Relaxed structures from a DFT study of interstitial F at the Σ11 (113)[1-10] symmetric tilt grain boundary in fluorite CoSi2

They can include metastable forms and reference structures, such as a clean host or a free molecule. Learned potentials proposed many of the starting structures, and made any amorphous part.

A slab (Co60FSi120), relaxed in r2SCAN with the first 26 atoms held:
181
Lattice="9.3966 6.233 0 -5.638 6.233 0 0 0 36.9" pbc="T T F"
Si 1.898 6.158 16.86
Si 3.777 12.391 16.86
Si -1.894 6.297 16.988
Si 5.623 6.297 16.988
Co -0.006 2.196 17.152
Co 1.874 8.429 17.152
Si -3.769 4.502 17.34
Si 3.748 4.502 17.34
Si -0.004 4.662 17.339
Si 1.875 10.895 17.339
Co -3.834 6.801 18.39
Co 3.683 6.801 18.39
Co 0.057 6.857 18.439
Co 7.574 6.857 18.439
Si -1.757 2.994 18.504
Si 1.75 2.966 18.503
Si 0.123 9.226 18.504
Si 3.63 9.199 18.503
Si -3.775 4.689 19.567
Si 3.742 4.689 19.567
Si 0.009 4.753 19.599
Si 1.889 10.986 19.599
Si -1.894 6.41 19.857
Si 5.624 6.41 19.857
Si 0.006 0.122 19.954
Si 1.886 6.355 19.954
F 1.74 9.532 4.969
Si 0.118 3.315 6.485
Si 1.641 9.989 6.502
Co 0.041 5.575 6.853
Si -1.649 1.871 7.15
Co 7.289 5.861 7.057
Si 1.74 1.675 7.31
Si -0.042 7.804 7.295
Si 3.749 7.862 7.28
Si -0.005 0.015 7.942
Si 5.32 5.962 7.947
Si -1.839 6.11 7.972
Si 1.879 6.179 7.975
Co 5.702 8.24 8.188
Co 1.89 8.54 8.199
Co -1.933 8.354 8.332
Co 0.009 2.278 8.654
Si -3.756 4.305 8.685
Si 3.716 4.362 8.771
Si 0.013 4.489 8.797
Si 1.877 10.766 8.858
Si 3.794 8.952 9.548
Si -1.952 2.702 9.614
Si -0.022 8.951 9.567
Si 1.923 2.759 9.67
Co -1.946 4.978 9.931
Co 3.82 11.207 9.9
Co 5.6 4.965 9.993
Co 1.9 5.066 9.959
Si 5.631 7.247 10.341
Si 1.872 7.327 10.335
Si -1.894 7.259 10.367
Si 0.006 0.987 10.454
Si -0.026 5.575 11.134
Si 7.52 5.562 11.148
Si -3.761 5.578 11.186
Si 3.752 5.576 11.197
Co 1.901 1.595 11.64
Co -0.006 7.824 11.57
Co 3.755 7.848 11.554
Co 7.484 7.799 11.609
Si -1.899 3.861 11.971
Si 1.888 3.89 11.977
Si 5.627 3.858 11.997
Si 3.766 10.12 11.951
Si -0.014 2.158 12.801
Si -1.865 8.397 12.824
Si 1.876 8.393 12.784
Si 5.619 8.388 12.812
Co -0.012 4.465 13.119
Co 1.883 10.698 13.13
Co -3.766 4.446 13.177
Co 3.757 4.454 13.19
Si -3.764 6.71 13.632
Si 0.006 6.721 13.597
Si 3.748 6.73 13.589
Si 7.516 6.714 13.628
Si -1.878 5.025 14.348
Si 1.862 5.029 14.34
Si 3.749 11.259 14.347
Si 5.644 5.028 14.352
Co -0.007 1.047 14.88
Co -1.873 7.262 14.88
Co 1.877 7.281 14.87
Co 5.63 7.265 14.878
Si 3.763 3.311 15.142
Si -0.013 3.355 15.064
Si 5.638 9.545 15.134
Si 1.871 9.584 15.065
Si 1.949 1.597 16.056
Si -0.078 7.848 16.076
Si 3.823 7.827 16.057
Si 7.431 7.851 16.074
Co -1.857 3.928 16.399
Co 1.845 3.88 16.381
Co 5.661 3.929 16.402
Co 3.725 10.111 16.386
Co 1.869 4.016 20.518
Co -1.876 4.078 20.499
Co 5.641 4.078 20.499
Co 3.748 10.249 20.518
Si 1.878 1.738 20.76
Si -0.006 7.999 20.758
Si 3.758 7.971 20.759
Si 7.511 8 20.758
Si -0.013 3.453 21.746
Si 3.764 3.459 21.744
Si 1.867 9.686 21.745
Si 5.644 9.692 21.745
Co -0.004 1.18 21.95
Co -1.882 7.415 21.931
Co 1.876 7.413 21.95
Co 5.636 7.415 21.93
Si -1.888 5.171 22.521
Si 1.877 5.164 22.51
Si 5.63 5.171 22.52
Si 3.756 11.396 22.51
Si -3.757 6.849 23.204
Si 3.76 6.848 23.203
Si -0.007 6.861 23.221
Si 7.511 6.861 23.221
Co -3.765 4.593 23.724
Co -0.002 4.601 23.704
Co 3.753 4.593 23.724
Co 1.878 10.834 23.704
Si -0.01 2.301 24.013
Si -1.891 8.521 24.03
Si 1.87 8.535 24.013
Si 5.626 8.521 24.03
Si -1.874 4.027 24.89
Si 1.869 4.009 24.887
Si 5.643 4.028 24.89
Si 3.748 10.242 24.887
Co 1.843 1.705 25.225
Co 3.723 7.938 25.224
Co 0.012 7.976 25.238
Co 7.529 7.976 25.238
Si -3.77 5.705 25.712
Si 0.033 5.728 25.675
Si 3.747 5.705 25.711
Si 7.55 5.728 25.675
Si -1.886 7.407 26.418
Si 5.631 7.407 26.418
Si -0.024 1.166 26.504
Si 1.855 7.399 26.504
Co 1.842 5.125 26.945
Co -1.815 5.177 26.905
Co 5.702 5.177 26.905
Co 3.722 11.358 26.945
Si 1.807 2.823 27.177
Si -1.876 2.875 27.232
Si 0.004 9.108 27.232
Si 3.686 9.056 27.177
Si -3.681 4.614 28.016
Si 3.836 4.614 28.016
Si -0.067 4.549 28.166
Si 1.812 10.782 28.166
Co -1.944 8.6 28.337
Co 5.573 8.6 28.337
Co -0.043 2.296 28.575
Co 1.836 8.529 28.575
Si 0.014 0.059 28.933
Si -1.862 6.332 28.939
Si 1.893 6.292 28.932
Si 5.655 6.332 28.939
Co 1.912 3.969 29.23
Co 3.791 10.202 29.231
Si -0.124 8.045 29.567
Si 7.393 8.045 29.568
Si 1.913 1.697 29.657
Si 3.792 7.93 29.657
Co -3.759 5.688 29.97
Co 3.758 5.688 29.97
Si 3.921 3.503 30.416
Si 5.8 9.736 30.416
